Relaxed structures: Pm-3m Ca3BiN(110) on Fd-3m Si(110)

2 cells of Ca3BiN(110) on 3 of Si(110), with [1-10] along [1-1-2]; the film is strained by −3.6% and −3.6% in the plane and +1.7% along its normal. The learned potential PET-MAD placed the film on the substrate, for up to three pairs of terminations. DFT then relaxed up to 6 Å on each side of the interface, with the rest of the substrate held and the rest of the film rigid, and the same atoms of each slab alone.

The interface (14 Bi, 42 Ca, 6 H, 14 N and 72 Si atoms), relaxed in r2SCAN+rVV10:
148
Lattice="3.8403 5.431 0 -7.6806 5.431 0 0 0 61.44" pbc="T T F"
H 0.008 2.223 6.604
H -5.749 4.58 6.604
H -1.909 4.58 6.604
H 1.932 4.58 6.604
H -3.832 7.654 6.604
H 0.008 7.654 6.604
Si 0.008 1.355 7.82
Si -5.753 5.451 7.819
Si -1.913 5.451 7.819
Si 1.927 5.451 7.819
Si -3.832 6.786 7.82
Si 0.008 6.786 7.82
Si -3.835 2.723 9.72
Si 0.006 2.723 9.72
Si -5.754 4.077 9.718
Si -1.914 4.077 9.718
Si 1.927 4.077 9.718
Si -3.835 8.154 9.72
Si 0.004 1.359 11.632
Si -5.758 5.435 11.634
Si -1.918 5.435 11.634
Si 1.922 5.435 11.634
Si -3.836 6.79 11.632
Si 0.004 6.79 11.632
Si -3.84 2.716 13.547
Si 0 2.716 13.547
Si -5.76 4.073 13.547
Si -1.92 4.073 13.547
Si 1.92 4.073 13.547
Si -3.84 8.146 13.547
Si 0 1.358 15.467
Si -5.76 5.431 15.467
Si -1.92 5.431 15.467
Si 1.92 5.431 15.467
Si -3.84 6.789 15.467
Si 0 6.789 15.467
Si -3.84 2.716 17.387
Si 0 2.716 17.387
Si -5.76 4.073 17.387
Si -1.92 4.073 17.387
Si 1.92 4.073 17.387
Si -3.84 8.146 17.387
Si 0 1.358 19.307
Si -5.76 5.431 19.307
Si -1.92 5.431 19.307
Si 1.92 5.431 19.307
Si -3.84 6.789 19.307
Si 0 6.789 19.307
Si -3.84 2.716 21.227
Si 0 2.716 21.227
Si -5.76 4.073 21.227
Si -1.92 4.073 21.227
Si 1.92 4.073 21.227
Si -3.84 8.146 21.227
Si 0 1.358 23.148
Si -5.76 5.431 23.148
Si -1.92 5.431 23.148
Si 1.92 5.431 23.148
Si -3.84 6.789 23.148
Si 0 6.789 23.148
Si -3.813 8.134 25.042
Si 0.017 2.71 25.122
Si -1.919 4.029 25.081
Si -5.737 4.106 25.099
Si 1.953 4.065 25.073
Si 0.005 8.103 25.079
Si 0.062 6.656 26.941
Si -1.889 5.364 27.029
Si -3.694 6.857 27.007
Si -0.003 1.422 27.14
Si 2.028 5.326 27.055
Si -5.784 5.452 27.086
Si -2.585 8.675 28.199
Si -0.33 8.088 28.724
Si -2.202 4.044 29.015
Si 2.128 3.958 28.976
Si 0.038 2.927 29.1
Ca -5.722 5.164 30.124
Ca 1.59 6.643 30.078
Si -3.812 8.113 30.123
Ca -1.289 7.061 31.384
N -3.218 8.717 31.649
Bi 0.438 1.84 31.821
Bi -3.134 4.453 31.777
Ca 2.355 4.452 31.938
N 0.617 5.926 31.995
Ca -4.165 7.141 33.401
Ca -6.094 4.432 33.507
Ca -0.442 4.562 33.506
Ca -2.363 1.831 33.576
Ca 0.602 1.815 35.247
N -5.147 5.87 35.161
N -1.316 3.171 35.323
Ca -3.222 4.525 35.343
Bi 2.548 4.495 35.274
Bi -1.343 7.255 35.298
Ca -2.271 1.808 37.009
Ca -6.111 4.523 37.009
Ca -0.351 4.523 37.009
Ca -4.191 7.239 37.009
Bi 0.609 1.808 38.762
Bi -3.231 4.524 38.762
Ca 2.53 4.523 38.762
N 0.609 5.881 38.762
Ca -1.311 7.239 38.762
N -3.231 8.597 38.762
Ca -2.271 1.808 40.515
Ca -6.111 4.523 40.515
Ca -0.351 4.523 40.515
Ca -4.191 7.239 40.515
Ca 0.609 1.808 42.268
N -1.311 3.166 42.268
Ca -3.231 4.524 42.268
Bi 2.53 4.523 42.268
N -5.151 5.881 42.268
Bi -1.311 7.239 42.268
Ca -2.271 1.808 44.021
Ca -6.111 4.523 44.021
Ca -0.351 4.523 44.021
Ca -4.191 7.239 44.021
Bi 0.609 1.808 45.773
Bi -3.231 4.524 45.773
Ca 2.53 4.523 45.773
N 0.609 5.881 45.773
Ca -1.311 7.239 45.773
N -3.231 8.597 45.773
Ca -2.271 1.808 47.526
Ca -6.111 4.523 47.526
Ca -0.351 4.523 47.526
Ca -4.191 7.239 47.526
N -1.308 3.17 49.243
Bi 2.506 4.493 49.243
N -5.148 5.885 49.243
Bi -1.334 7.208 49.243
Ca 0.613 1.813 49.265
Ca -3.228 4.529 49.265
Ca -2.315 1.748 50.901
Ca -6.155 4.464 50.901
Ca -0.384 4.475 51.128
Ca -4.224 7.19 51.128
Bi 0.567 1.752 52.691
Bi -3.273 4.467 52.691
N 0.696 6.006 52.764
N -3.144 8.722 52.764
Ca 2.419 4.368 52.869
Ca -1.422 7.083 52.869
Ca -2.157 1.974 54.134
Ca -5.997 4.689 54.134

The strained slab of Pm-3m Ca3BiN(110) alone (14 Bi, 42 Ca and 14 N atoms), relaxed in r2SCAN+rVV10:
70
Lattice="3.8403 5.431 0 -7.6806 5.431 0 0 0 38.4" pbc="T T F"
Ca 1.739 6.821 7.336
Ca -2.102 9.537 7.337
Ca 2.458 3.765 8.61
Ca -1.382 6.48 8.609
N 0.742 5.412 8.694
N -3.099 8.127 8.694
Bi 0.604 1.143 8.767
Bi -3.236 3.859 8.767
Ca -0.354 3.862 10.342
Ca -4.193 6.578 10.34
Ca 1.561 6.57 10.556
Ca -2.279 9.286 10.557
Ca 0.645 1.201 12.206
N -1.274 2.56 12.199
Ca -3.195 3.917 12.206
Bi 2.54 3.881 12.189
N -5.115 5.275 12.199
Bi -1.3 6.596 12.189
Ca -0.318 3.912 13.941
Ca -4.158 6.627 13.941
Ca 1.602 6.627 13.941
Ca -2.238 9.343 13.941
Bi 0.642 1.196 15.694
Bi -3.198 3.912 15.694
Ca 2.562 3.912 15.694
N 0.642 5.27 15.694
Ca -1.278 6.627 15.694
N -3.198 7.985 15.694
Ca -0.318 3.912 17.447
Ca -4.158 6.627 17.447
Ca 1.602 6.627 17.447
Ca -2.238 9.343 17.447
Ca 0.642 1.196 19.199
N -1.278 2.554 19.199
Ca -3.198 3.912 19.199
Bi 2.562 3.912 19.199
N -5.118 5.27 19.199
Bi -1.278 6.627 19.199
Ca -0.318 3.912 20.952
Ca -4.158 6.627 20.952
Ca 1.602 6.627 20.952
Ca -2.238 9.343 20.952
Bi 0.642 1.196 22.705
Bi -3.198 3.912 22.705
Ca 2.562 3.912 22.705
N 0.642 5.27 22.705
Ca -1.278 6.627 22.705
N -3.198 7.985 22.705
Ca -0.318 3.912 24.458
Ca -4.158 6.627 24.458
Ca 1.602 6.627 24.458
Ca -2.238 9.343 24.458
Ca 0.645 1.202 26.197
N -1.275 2.558 26.175
Ca -3.195 3.917 26.197
Bi 2.539 3.881 26.175
N -5.116 5.274 26.175
Bi -1.301 6.597 26.175
Ca 1.558 6.568 27.833
Ca -2.283 9.283 27.833
Ca -0.351 3.863 28.06
Ca -4.192 6.578 28.06
Bi 0.6 1.14 29.623
Bi -3.24 3.856 29.623
N 0.729 5.394 29.696
N -3.112 8.11 29.696
Ca 2.451 3.756 29.801
Ca -1.389 6.472 29.801
Ca 1.716 6.793 31.066
Ca -2.124 9.509 31.066
